Relaxed structures from a DFT study of the Si vacancy at the Si core of the basal 30° Shockley partial in SiC (P63mc)

They can include metastable forms and reference structures, such as a clean host or a free molecule. Learned potentials proposed many of the starting structures, and made any amorphous part.

The defect in the dipole's cell (C448Si447), relaxed in r2SCAN:
895
Lattice="19.1785 -20.1684 -0.681 18.2296 20.1684 0.7312 0 0 12.3107" pbc="T T T"
C 15.405 -0.33 0.107
C 20.717 -0.312 0.067
Si 11.871 0.264 0.056
Si 17.157 0.312 0.062
Si 22.465 0.339 0.052
C 17.267 -17.955 0.154
Si 20.832 -17.333 0.171
C 20.886 -15.442 0.23
Si 19.112 -14.808 0.238
Si 19.109 -4.728 0.246
C 19.059 -2.834 0.184
C 24.46 -2.785 0.241
Si 15.497 -2.219 0.209
Si 20.825 -2.2 0.172
C 15.554 -15.431 0.257
C 19.141 -12.913 0.278
C 24.502 -12.929 0.307
Si 15.585 -12.285 0.313
Si 20.925 -12.29 0.282
C 15.594 -10.401 0.321
C 20.933 -10.398 0.301
Si 17.37 -9.77 0.3
Si 22.714 -9.764 0.324
C 17.364 -7.877 0.29
C 22.707 -7.863 0.325
Si 15.584 -7.26 0.303
Si 20.92 -7.244 0.293
C 15.565 -5.374 0.281
C 20.9 -5.353 0.261
Si 13.784 -4.756 0.319
Si 24.483 -4.687 0.302
C 13.746 -2.863 0.285
Si 10.251 -2.319 0.34
Si 26.26 -2.093 0.321
C 26.132 -0.221 0.332
C 13.808 -12.898 0.356
C 10.258 -10.39 0.431
C 26.288 -10.407 0.382
Si 12.037 -9.774 0.375
Si 28.071 -9.771 0.444
C 12.034 -7.892 0.359
Si 10.253 -7.287 0.42
Si 26.284 -7.218 0.394
C 10.249 -5.414 0.424
C 26.279 -5.311 0.374
C 28.066 -7.859 0.464
Si 8.478 -4.786 0.495
Si 29.875 -4.681 0.498
C 8.486 -2.907 0.533
C 29.9 -2.77 0.521
C 31.656 -5.339 0.563
C 3.214 -2.844 0.649
Si 4.995 -2.222 0.64
Si 31.71 -2.168 0.617
Si 8.666 0.246 0.589
C 5.069 -0.328 0.738
C 31.771 -0.272 0.715
Si 29.969 0.404 0.65
Si 3.319 0.311 0.759
Si 35.407 0.324 0.79
C 3.422 2.202 0.856
Si 7.05 2.785 0.93
Si 33.739 2.85 0.915
C 8.847 2.113 0.987
C 30.196 2.267 0.954
C 7.09 4.683 0.989
Si 5.303 5.336 0.953
Si 32.019 5.381 1.046
Si 7.112 7.857 1.036
Si 28.46 2.962 1.072
Si 10.701 5.295 1.121
C 10.691 7.21 1.121
C 28.491 4.837 1.176
C 26.709 7.303 1.249
Si 12.474 7.853 1.204
Si 28.489 7.904 1.18
C 12.464 9.754 1.209
Si 24.927 10.399 1.235
C 24.928 12.281 1.226
Si 12.465 12.93 1.229
C 12.501 4.683 1.264
Si 16.081 5.35 1.341
Si 26.714 5.424 1.259
C 16.054 7.247 1.289
C 21.382 7.27 1.326
Si 17.829 7.878 1.313
Si 23.153 7.9 1.3
C 17.817 9.768 1.294
C 23.148 9.78 1.275
Si 14.246 10.393 1.256
Si 19.596 10.401 1.296
C 14.247 12.296 1.267
C 19.6 12.295 1.296
Si 17.823 12.917 1.299
Si 23.157 12.909 1.27
C 17.845 14.807 1.321
C 23.171 14.792 1.296
Si 16.072 15.442 1.311
Si 21.406 15.431 1.326
C 14.346 2.189 1.44
C 24.958 2.259 1.375
Si 12.528 2.785 1.363
Si 23.211 2.879 1.424
C 17.869 4.727 1.38
C 23.173 4.763 1.357
Si 21.402 5.379 1.37
C 16.119 17.337 1.358
Si 17.912 17.965 1.387
C 19.71 2.217 1.473
Si 17.923 2.838 1.458
C 17.99 19.86 1.463
C 18.069 -0.322 1.612
C 23.3 -0.305 1.64
Si 14.46 0.298 1.619
Si 19.817 0.322 1.589
Si 24.995 0.367 1.607
C 19.926 -17.959 1.693
Si 18.163 -17.327 1.704
C 16.399 -2.846 1.749
C 21.731 -2.827 1.733
Si 18.157 -2.211 1.712
Si 23.501 -2.188 1.741
C 12.669 -0.352 1.705
C 18.215 -15.438 1.769
Si 16.446 -14.803 1.798
Si 21.792 -14.816 1.781
C 16.472 -12.911 1.841
C 21.819 -12.917 1.818
Si 18.252 -12.289 1.823
Si 23.607 -12.296 1.844
C 18.261 -10.4 1.836
Si 20.04 -9.767 1.838
C 20.033 -7.871 1.833
Si 18.25 -7.252 1.824
C 18.229 -5.364 1.795
C 23.583 -5.335 1.837
Si 16.444 -4.739 1.804
Si 21.783 -4.72 1.797
Si 12.832 -2.235 1.816
Si 12.923 -12.275 1.909
C 12.928 -10.397 1.904
C 23.61 -10.399 1.868
Si 14.703 -9.77 1.864
Si 25.393 -9.764 1.912
C 14.696 -7.88 1.85
C 25.387 -7.854 1.923
Si 12.914 -7.266 1.886
Si 23.599 -7.232 1.868
C 12.896 -5.379 1.873
Si 11.114 -4.759 1.947
Si 27.182 -4.671 1.921
C 27.194 -2.757 1.88
Si 9.364 -9.777 1.979
C 9.362 -7.9 1.965
Si 7.589 -7.278 2.025
Si 28.964 -7.224 2.016
C 7.597 -5.401 2.045
C 28.97 -5.317 2.02
C 11.069 -2.832 1.954
Si 5.836 -4.751 2.1
Si 32.567 -4.712 2.118
Si 7.664 -2.26 2.114
Si 29.007 -2.152 2.057
Si 27.42 0.487 2.122
C 5.874 -2.857 2.155
C 32.606 -2.811 2.16
Si 2.341 -2.208 2.197
Si 34.409 -2.196 2.215
C 7.826 -0.369 2.192
C 29.107 -0.258 2.204
C 2.411 -0.314 2.274
C 34.477 -0.3 2.299
Si 0.656 0.319 2.285
Si 6.023 0.286 2.268
Si 32.703 0.339 2.291
C 6.124 2.173 2.435
C 32.832 2.224 2.439
Si 4.342 2.819 2.414
Si 31.082 2.868 2.49
C 4.394 4.712 2.474
C 27.571 2.296 2.626
Si 9.783 2.725 2.62
C 9.793 4.644 2.624
C 31.124 4.754 2.588
Si 8.002 5.307 2.553
C 8.009 7.219 2.58
Si 9.794 7.847 2.648
Si 29.367 5.416 2.687
C 29.378 7.295 2.713
C 9.787 9.753 2.673
Si 11.569 10.393 2.737
Si 25.834 2.922 2.847
C 25.822 4.792 2.824
Si 13.399 5.329 2.805
C 13.377 7.231 2.76
C 24.043 7.285 2.839
Si 15.155 7.867 2.814
Si 25.818 7.903 2.791
C 15.142 9.762 2.803
C 20.485 9.773 2.836
C 25.815 9.777 2.768
Si 16.924 10.397 2.828
Si 22.262 10.404 2.817
C 11.567 12.302 2.755
C 16.926 12.295 2.833
C 22.265 12.292 2.812
Si 15.146 12.92 2.815
Si 20.492 12.916 2.836
C 15.166 14.814 2.834
C 11.611 2.135 2.905
C 15.195 4.713 2.881
C 20.528 4.738 2.924
Si 18.747 5.363 2.912
Si 24.052 5.4 2.872
C 18.722 7.257 2.861
Si 20.494 7.887 2.86
C 20.511 14.803 2.859
Si 18.743 15.437 2.869
C 18.786 17.331 2.917
C 17.045 2.206 3.006
C 22.354 2.232 2.994
Si 15.245 2.824 2.97
Si 20.577 2.85 2.999
Si 17.16 0.311 3.123
Si 22.44 0.341 3.146
C 17.259 -17.956 3.227
Si 20.834 -17.333 3.245
C 15.413 -0.334 3.154
C 20.703 -0.314 3.164
C 26.041 -0.255 3.163
C 15.55 -15.434 3.333
C 20.888 -15.442 3.307
Si 19.114 -14.808 3.314
C 20.899 -5.354 3.342
Si 19.107 -4.729 3.326
C 13.747 -2.867 3.342
C 19.055 -2.835 3.266
C 24.442 -2.799 3.311
Si 15.497 -2.223 3.275
Si 20.82 -2.202 3.254
Si 26.224 -2.139 3.344
Si 11.798 0.254 3.305
C 13.807 -12.905 3.432
C 19.142 -12.912 3.355
C 24.5 -12.925 3.384
Si 15.585 -12.287 3.389
Si 20.926 -12.29 3.359
C 15.593 -10.403 3.395
C 20.933 -10.398 3.378
Si 17.369 -9.771 3.377
Si 22.715 -9.765 3.402
C 12.033 -7.894 3.436
C 17.364 -7.878 3.367
C 22.707 -7.863 3.403
Si 15.584 -7.261 3.381
Si 20.92 -7.245 3.372
C 15.566 -5.376 3.357
C 26.277 -5.313 3.45
Si 13.785 -4.758 3.392
Si 24.475 -4.699 3.378
C 10.256 -10.395 3.51
C 26.288 -10.407 3.46
Si 12.035 -9.777 3.451
Si 28.071 -9.771 3.521
C 28.067 -7.857 3.54
Si 10.252 -7.288 3.488
Si 26.283 -7.221 3.472
C 10.248 -5.417 3.495
C 31.661 -5.341 3.64
Si 8.476 -4.792 3.585
Si 29.88 -4.693 3.582
C 8.475 -2.917 3.644
C 29.911 -2.784 3.615
Si 10.231 -2.317 3.6
C 3.216 -2.844 3.72
Si 4.996 -2.222 3.709
Si 31.724 -2.183 3.703
C 5.079 -0.328 3.781
C 31.797 -0.288 3.816
Si 3.325 0.311 3.815
Si 8.595 0.261 3.839
Si 30.044 0.374 3.803
Si 35.393 0.324 3.858
C 3.425 2.201 3.93
C 30.189 2.24 4.033
Si 7.036 2.801 4.015
Si 33.729 2.847 3.985
Si 5.3 5.341 4.032
C 8.813 2.137 4.083
C 7.083 4.693 4.068
Si 32.015 5.374 4.12
Si 7.112 7.857 4.113
C 10.222 -0.507 4.164
Si 28.46 2.889 4.156
C 28.467 4.764 4.232
Si 10.702 5.295 4.196
C 10.692 7.21 4.197
C 12.506 4.687 4.335
Si 26.705 5.407 4.336
C 26.709 7.287 4.325
Si 12.474 7.852 4.282
Si 28.486 7.899 4.257
C 12.464 9.754 4.287
Si 14.247 10.392 4.333
Si 24.927 10.398 4.313
C 14.248 12.295 4.345
C 24.928 12.281 4.303
Si 12.467 12.928 4.306
Si 23.157 12.909 4.346
Si 12.541 2.795 4.435
C 23.185 4.756 4.435
Si 16.08 5.349 4.419
Si 21.407 5.375 4.448
C 16.053 7.246 4.367
C 21.386 7.267 4.403
Si 17.829 7.877 4.391
Si 23.156 7.896 4.379
C 17.817 9.767 4.372
C 23.149 9.776 4.353
Si 19.595 10.401 4.374
C 19.599 12.295 4.374
Si 17.823 12.918 4.377
C 17.844 14.808 4.398
C 23.171 14.792 4.369
Si 16.071 15.443 4.386
Si 21.406 15.432 4.401
C 16.116 17.339 4.431
C 14.363 2.191 4.513
C 25.001 2.267 4.452
Si 17.922 2.836 4.539
Si 23.224 2.872 4.504
C 17.869 4.725 4.459
Si 17.909 17.965 4.462
C 17.98 19.861 4.537
Si 25.119 0.391 4.628
C 19.711 2.216 4.556
C 18.053 -0.32 4.698
C 23.393 -0.294 4.702
Si 14.545 0.297 4.684
Si 19.809 0.322 4.678
C 19.929 -17.96 4.767
Si 18.163 -17.328 4.776
C 18.215 -15.439 4.844
C 16.389 -2.842 4.828
C 21.742 -2.82 4.81
Si 18.151 -2.209 4.792
Si 23.516 -2.185 4.819
C 12.854 -0.367 4.764
Si 16.446 -14.803 4.872
Si 21.789 -14.812 4.859
C 16.472 -12.91 4.917
C 21.817 -12.915 4.896
Si 18.252 -12.289 4.9
Si 23.606 -12.296 4.922
C 18.26 -10.4 4.914
C 23.61 -10.399 4.946
Si 14.705 -9.78 4.942
Si 20.039 -9.768 4.916
C 14.705 -7.895 4.928
C 20.031 -7.871 4.911
Si 18.248 -7.252 4.902
Si 23.599 -7.234 4.947
C 18.226 -5.363 4.874
C 23.584 -5.338 4.917
Si 16.439 -4.737 4.883
Si 21.786 -4.718 4.875
C 27.185 -2.742 4.939
Si 12.878 -2.262 4.891
Si 12.919 -12.284 4.982
C 12.925 -10.403 4.981
Si 25.394 -9.765 4.991
C 9.364 -7.893 5.043
C 25.388 -7.854 5.001
Si 12.93 -7.287 4.964
C 12.93 -5.419 4.951
Si 11.155 -4.838 5.022
Si 27.18 -4.672 4.993
C 11.17 -3.009 5.024
Si 9.365 -9.774 5.056
Si 7.587 -7.279 5.104
Si 28.964 -7.227 5.095
C 7.589 -5.406 5.125
C 28.97 -5.318 5.101
Si 5.827 -4.756 5.179
Si 32.571 -4.718 5.199
C 5.841 -2.87 5.234
C 32.615 -2.819 5.242
Si 7.601 -2.252 5.196
Si 29.012 -2.175 5.154
Si 2.348 -2.209 5.272
Si 34.416 -2.198 5.294
C 7.614 -0.359 5.292
C 2.43 -0.313 5.346
C 29.152 -0.274 5.342
C 34.491 -0.303 5.378
Si 0.666 0.318 5.356
Si 5.927 0.302 5.358
Si 32.73 0.335 5.38
C 6.099 2.187 5.515
C 32.833 2.22 5.515
Si 4.332 2.83 5.494
Si 31.085 2.864 5.581
C 4.388 4.719 5.553
Si 8.004 5.308 5.63
Si 9.801 2.738 5.687
C 9.799 4.651 5.7
C 31.12 4.746 5.662
C 8.009 7.219 5.658
Si 9.794 7.846 5.726
Si 27.61 0.519 5.791
C 27.601 2.313 5.784
Si 29.356 5.38 5.762
C 13.376 7.229 5.839
C 29.37 7.267 5.781
C 9.788 9.753 5.75
C 25.817 9.774 5.844
Si 11.569 10.392 5.814
C 11.567 12.302 5.832
C 10.246 -0.516 5.903
C 25.83 4.784 5.91
Si 13.397 5.325 5.886
C 18.724 7.255 5.939
C 24.046 7.279 5.918
Si 15.155 7.866 5.892
Si 20.497 7.885 5.938
Si 25.821 7.897 5.87
C 15.142 9.76 5.881
C 20.486 9.772 5.913
Si 16.924 10.396 5.906
Si 22.263 10.402 5.895
C 16.927 12.294 5.911
C 22.266 12.292 5.89
Si 15.148 12.918 5.893
Si 20.493 12.916 5.913
C 15.169 14.812 5.912
C 20.513 14.804 5.936
Si 18.744 15.438 5.945
C 11.64 2.153 5.964
Si 25.838 2.921 5.962
C 15.194 4.713 5.961
C 20.536 4.735 6.002
Si 18.752 5.361 5.989
Si 24.056 5.396 5.956
C 18.79 17.333 5.992
C 17.043 2.206 6.089
C 22.379 2.23 6.073
Si 15.242 2.823 6.051
Si 20.591 2.847 6.078
C 20.741 -0.309 6.235
Si 11.871 0.264 6.212
Si 17.159 0.312 6.224
Si 22.497 0.339 6.222
C 17.266 -17.955 6.3
Si 20.831 -17.333 6.324
C 19.063 -2.831 6.341
Si 20.831 -2.199 6.331
C 15.406 -0.33 6.267
C 26.071 -0.272 6.263
C 15.552 -15.431 6.406
C 20.886 -15.443 6.385
Si 19.112 -14.808 6.392
C 19.141 -12.913 6.432
Si 20.926 -12.29 6.438
C 17.364 -7.878 6.446
C 15.565 -5.375 6.438
C 20.901 -5.351 6.419
Si 19.11 -4.727 6.403
C 13.747 -2.863 6.441
C 24.45 -2.797 6.39
Si 15.498 -2.219 6.366
Si 26.238 -2.165 6.436
C 13.808 -12.903 6.505
C 24.502 -12.929 6.462
Si 15.585 -12.287 6.466
C 15.593 -10.403 6.476
C 20.933 -10.398 6.457
C 26.288 -10.407 6.537
Si 12.035 -9.778 6.529
Si 17.37 -9.771 6.455
Si 22.714 -9.765 6.48
C 12.033 -7.894 6.514
C 22.707 -7.863 6.482
Si 15.583 -7.261 6.459
Si 20.921 -7.244 6.45
Si 26.284 -7.22 6.55
C 26.28 -5.308 6.528
Si 13.784 -4.756 6.474
Si 24.477 -4.7 6.457
Si 10.251 -2.319 6.495
C 10.257 -10.397 6.582
Si 28.071 -9.772 6.598
C 28.067 -7.859 6.618
Si 10.253 -7.287 6.575
C 10.25 -5.415 6.58
C 31.664 -5.346 6.719
Si 8.479 -4.786 6.651
Si 29.884 -4.7 6.667
C 8.486 -2.907 6.689
C 29.919 -2.793 6.699
Si 8.666 0.246 6.745
C 3.214 -2.844 6.803
Si 4.994 -2.222 6.795
Si 31.736 -2.191 6.786
C 5.069 -0.328 6.892
C 31.84 -0.295 6.906
Si 3.319 0.312 6.912
Si 35.415 0.324 6.931
Si 30.108 0.374 6.97
C 3.421 2.201 7.01
C 8.847 2.113 7.143
C 30.214 2.245 7.133
Si 7.049 2.785 7.085
Si 33.738 2.85 7.061
C 7.09 4.683 7.144
Si 5.303 5.336 7.109
Si 32.018 5.378 7.196
Si 7.112 7.857 7.191
Si 28.487 2.89 7.35
C 28.476 4.764 7.331
Si 10.7 5.295 7.277
C 10.691 7.21 7.276
Si 28.487 7.896 7.33
C 12.501 4.683 7.419
Si 26.712 5.402 7.431
C 16.055 7.246 7.444
C 26.711 7.283 7.404
Si 12.474 7.852 7.359
C 12.464 9.754 7.364
C 17.817 9.766 7.449
C 23.15 9.774 7.43
Si 14.247 10.391 7.411
Si 24.927 10.396 7.39
C 14.249 12.294 7.423
C 24.927 12.279 7.381
Si 12.468 12.924 7.385
Si 23.157 12.908 7.425
Si 12.528 2.785 7.519
C 17.872 4.725 7.535
C 23.193 4.75 7.516
Si 16.083 5.349 7.496
Si 21.413 5.371 7.529
C 21.388 7.264 7.482
Si 17.83 7.877 7.468
Si 23.159 7.893 7.459
Si 19.596 10.4 7.451
C 19.6 12.294 7.451
Si 17.824 12.917 7.454
C 17.846 14.807 7.475
C 23.171 14.792 7.451
Si 16.074 15.44 7.464
Si 21.406 15.431 7.481
C 16.122 17.336 7.508
Si 17.914 17.965 7.538
C 14.345 2.189 7.596
C 19.721 2.215 7.63
C 25.029 2.258 7.552
Si 17.928 2.836 7.614
Si 23.244 2.865 7.594
C 17.995 19.86 7.608
C 19.926 -17.96 7.846
C 18.084 -0.319 7.771
C 23.434 -0.291 7.793
Si 14.459 0.298 7.775
Si 19.839 0.323 7.753
Si 25.182 0.386 7.791
Si 18.163 -17.328 7.856
C 18.214 -15.439 7.922
Si 21.791 -14.816 7.936
C 16.404 -2.844 7.905
C 21.75 -2.816 7.888
Si 18.163 -2.208 7.869
Si 23.527 -2.182 7.905
C 12.668 -0.352 7.861
Si 16.446 -14.803 7.951
C 16.471 -12.911 7.994
C 21.819 -12.917 7.974
Si 18.252 -12.289 7.977
Si 23.606 -12.296 7.999
C 18.261 -10.4 7.991
C 23.61 -10.398 8.024
Si 14.703 -9.771 8.019
Si 20.04 -9.767 7.994
C 14.696 -7.88 8.006
C 20.033 -7.87 7.989
Si 12.914 -7.267 8.041
Si 18.25 -7.251 7.98
Si 23.6 -7.233 8.026
C 12.896 -5.38 8.028
C 18.231 -5.362 7.952
C 23.586 -5.336 7.995
Si 16.446 -4.738 7.96
Si 21.79 -4.715 7.953
C 27.194 -2.736 8.027
Si 12.832 -2.235 7.971
Si 12.924 -12.275 8.058
C 12.928 -10.398 8.058
Si 9.365 -9.779 8.133
Si 25.394 -9.764 8.068
C 9.362 -7.901 8.119
C 25.389 -7.852 8.079
Si 11.114 -4.759 8.102
Si 27.185 -4.668 8.078
C 11.069 -2.832 8.11
Si 7.589 -7.278 8.179
Si 28.963 -7.23 8.173
C 7.597 -5.402 8.2
C 28.97 -5.325 8.179
Si 29.032 -2.158 8.243
Si 5.836 -4.751 8.255
Si 32.575 -4.723 8.279
C 5.873 -2.857 8.31
C 32.625 -2.826 8.32
Si 7.664 -2.26 8.269
C 7.825 -0.369 8.348
Si 2.341 -2.209 8.351
Si 34.426 -2.2 8.372
C 2.412 -0.314 8.427
C 29.194 -0.267 8.444
Si 0.658 0.319 8.438
Si 6.022 0.286 8.423
C 34.53 -0.306 8.451
Si 32.785 0.338 8.458
C 6.123 2.173 8.59
C 32.857 2.225 8.592
Si 4.341 2.818 8.569
C 4.393 4.711 8.63
Si 31.112 2.881 8.677
C 31.134 4.762 8.738
Si 8.002 5.307 8.709
C 8.009 7.219 8.735
Si 9.783 2.725 8.775
C 9.793 4.644 8.779
Si 29.372 5.412 8.845
Si 9.794 7.847 8.804
C 9.787 9.753 8.828
C 27.639 2.283 8.938
C 13.377 7.231 8.915
C 29.379 7.292 8.851
C 25.816 9.774 8.92
Si 11.569 10.391 8.892
C 11.568 12.3 8.911
C 15.195 4.713 9.035
C 25.841 4.775 8.996
Si 13.399 5.328 8.96
Si 24.066 5.389 9.04
C 18.724 7.255 9.016
C 24.048 7.277 8.997
Si 15.156 7.866 8.969
Si 20.497 7.884 9.016
Si 25.822 7.898 8.95
C 15.143 9.76 8.958
C 20.486 9.771 8.99
Si 16.925 10.396 8.983
Si 22.262 10.402 8.971
C 16.929 12.293 8.989
C 22.265 12.291 8.967
Si 15.149 12.917 8.971
Si 20.493 12.916 8.99
C 15.172 14.809 8.99
C 20.512 14.803 9.014
Si 18.743 15.437 9.024
C 11.61 2.135 9.06
Si 15.245 2.824 9.124
Si 25.88 2.899 9.074
C 20.536 4.734 9.079
Si 18.753 5.36 9.066
C 18.786 17.332 9.072
C 17.044 2.206 9.159
C 22.379 2.229 9.151
Si 20.594 2.845 9.155
C 15.414 -0.334 9.308
C 20.757 -0.307 9.318
Si 17.162 0.311 9.277
Si 22.526 0.34 9.314
C 17.27 -17.956 9.384
Si 20.832 -17.334 9.401
C 19.067 -2.829 9.421
Si 15.498 -2.222 9.429
Si 20.838 -2.196 9.412
C 26.118 -0.262 9.408
Si 27.805 0.48 9.448
C 15.554 -15.43 9.487
C 20.886 -15.443 9.462
Si 19.112 -14.809 9.469
C 19.141 -12.913 9.51
C 24.5 -12.926 9.54
Si 15.586 -12.285 9.543
Si 20.925 -12.29 9.515
C 20.933 -10.398 9.534
Si 17.37 -9.77 9.532
C 17.364 -7.877 9.522
Si 15.584 -7.26 9.536
Si 20.922 -7.242 9.528
C 15.566 -5.374 9.511
C 20.903 -5.35 9.497
Si 13.785 -4.758 9.546
Si 19.112 -4.725 9.481
Si 24.48 -4.694 9.536
C 13.748 -2.866 9.497
C 24.454 -2.793 9.47
Si 26.24 -2.15 9.534
Si 11.796 0.254 9.46
C 13.808 -12.897 9.585
C 15.594 -10.401 9.551
C 26.288 -10.407 9.615
Si 12.037 -9.775 9.606
Si 22.715 -9.764 9.558
C 12.034 -7.892 9.591
C 22.708 -7.862 9.56
Si 10.253 -7.288 9.643
Si 26.285 -7.216 9.628
C 10.248 -5.417 9.65
C 26.281 -5.306 9.607
C 10.259 -10.392 9.662
Si 28.071 -9.771 9.677
C 28.066 -7.859 9.697
Si 8.476 -4.792 9.74
Si 29.885 -4.701 9.742
C 31.666 -5.35 9.798
C 8.474 -2.918 9.799
C 29.926 -2.813 9.771
Si 10.23 -2.317 9.756
C 3.215 -2.844 9.875
Si 4.996 -2.222 9.864
Si 31.744 -2.194 9.861
C 5.078 -0.328 9.936
C 31.928 -0.302 9.968
Si 3.323 0.311 9.971
Si 8.595 0.261 9.994
Si 35.414 0.323 10.022
Si 30.226 0.365 10.007
C 3.424 2.201 10.085
Si 33.744 2.85 10.148
C 8.812 2.137 10.239
C 30.244 2.259 10.205
Si 7.035 2.8 10.17
C 7.082 4.693 10.223
Si 5.299 5.341 10.187
C 10.221 -0.507 10.319
Si 32.021 5.383 10.278
Si 7.112 7.857 10.269
C 28.505 4.826 10.394
Si 10.702 5.295 10.351
C 10.692 7.21 10.352
Si 12.474 7.852 10.437
Si 28.489 7.901 10.409
C 12.464 9.753 10.442
Si 28.489 2.947 10.454
C 12.506 4.687 10.49
Si 26.722 5.412 10.513
C 16.054 7.246 10.522
C 26.712 7.295 10.482
Si 17.829 7.877 10.546
Si 23.156 7.897 10.535
C 17.817 9.767 10.526
C 23.149 9.778 10.505
Si 14.248 10.391 10.489
Si 19.596 10.4 10.529
Si 24.927 10.399 10.466
C 14.25 12.292 10.501
C 19.6 12.294 10.529
C 24.928 12.281 10.457
Si 12.469 12.924 10.463
Si 17.824 12.917 10.532
Si 23.157 12.909 10.5
C 23.171 14.792 10.524
Si 16.074 15.441 10.544
C 25.01 2.262 10.631
Si 12.541 2.795 10.59
C 17.868 4.725 10.612
C 23.187 4.753 10.594
Si 16.08 5.348 10.573
Si 21.411 5.373 10.604
C 21.386 7.266 10.559
C 17.846 14.807 10.554
Si 21.406 15.432 10.556
C 16.121 17.337 10.591
Si 17.914 17.965 10.62
C 14.362 2.191 10.667
C 19.71 2.215 10.703
Si 17.922 2.835 10.689
Si 23.243 2.865 10.671
C 17.994 19.859 10.696
C 18.058 -0.319 10.843
Si 14.544 0.297 10.837
Si 19.817 0.321 10.821
C 19.93 -17.961 10.926
Si 18.165 -17.329 10.937
Si 18.153 -2.208 10.944
C 12.853 -0.367 10.918
C 23.461 -0.281 10.898
C 18.215 -15.439 11.001
Si 16.446 -14.803 11.031
Si 21.788 -14.812 11.014
C 18.227 -5.362 11.028
Si 16.44 -4.736 11.037
Si 21.793 -4.712 11.031
C 16.391 -2.841 10.982
C 21.754 -2.813 10.968
Si 12.877 -2.262 11.045
Si 23.536 -2.171 10.99
Si 25.255 0.403 10.956
C 16.471 -12.909 11.073
C 21.817 -12.915 11.052
Si 12.925 -12.271 11.14
Si 18.252 -12.288 11.056
Si 23.606 -12.296 11.078
C 12.931 -10.393 11.137
C 18.26 -10.4 11.069
C 23.61 -10.399 11.102
Si 14.709 -9.775 11.097
Si 20.039 -9.767 11.071
Si 25.394 -9.764 11.146
C 14.707 -7.891 11.083
C 20.032 -7.871 11.065
Si 12.931 -7.286 11.119
Si 18.248 -7.251 11.057
Si 23.6 -7.23 11.103
C 12.93 -5.418 11.105
C 23.588 -5.334 11.073
C 27.18 -2.732 11.115
Si 9.367 -9.773 11.211
C 9.365 -7.892 11.198
C 25.389 -7.853 11.156
Si 11.155 -4.838 11.177
Si 27.18 -4.656 11.16
C 11.17 -3.009 11.179
Si 7.588 -7.279 11.258
Si 28.962 -7.225 11.251
C 7.589 -5.406 11.28
C 28.965 -5.321 11.255
Si 5.826 -4.757 11.334
Si 28.998 -2.104 11.266
C 29.119 -0.233 11.301
Si 32.572 -4.718 11.357
C 5.841 -2.87 11.389
C 32.618 -2.822 11.404
Si 7.601 -2.253 11.351
Si 2.348 -2.209 11.43
C 7.613 -0.359 11.447
Si 34.418 -2.198 11.455
C 2.431 -0.314 11.505
C 34.514 -0.304 11.547
Si 0.667 0.318 11.519
Si 5.926 0.302 11.514
Si 32.761 0.338 11.554
Si 4.331 2.83 11.649
C 6.099 2.187 11.67
C 32.857 2.226 11.678
Si 31.109 2.88 11.747
C 4.387 4.719 11.708
Si 9.801 2.738 11.842
C 31.134 4.765 11.822
Si 8.004 5.308 11.786
C 8.009 7.219 11.813
C 27.609 2.423 11.932
C 9.799 4.651 11.856
Si 29.373 5.425 11.923
C 29.381 7.303 11.938
Si 9.794 7.846 11.881
C 9.787 9.753 11.906
Si 13.397 5.325 12.041
C 13.376 7.229 11.994
Si 15.155 7.866 12.047
Si 25.818 7.904 12.025
C 15.142 9.76 12.036
C 25.816 9.78 11.999
Si 11.569 10.393 11.97
Si 22.262 10.404 12.049
C 11.566 12.301 11.988
C 22.267 12.293 12.044
Si 15.148 12.918 12.048
C 10.246 -0.516 12.058
C 11.641 2.153 12.119
Si 25.902 2.92 12.111
C 15.193 4.713 12.116
C 25.812 4.81 12.071
Si 18.749 5.362 12.143
Si 24.056 5.406 12.112
C 18.722 7.257 12.094
C 24.039 7.292 12.074
Si 20.495 7.887 12.092
C 20.485 9.773 12.068
Si 16.924 10.396 12.061
C 16.927 12.293 12.066
Si 20.493 12.916 12.068
C 15.17 14.811 12.069
C 20.513 14.804 12.092
Si 18.744 15.438 12.102
C 17.042 2.206 12.241
C 22.354 2.23 12.221
Si 15.241 2.823 12.204
Si 20.58 2.849 12.227
C 20.529 4.738 12.155
C 18.79 17.333 12.151
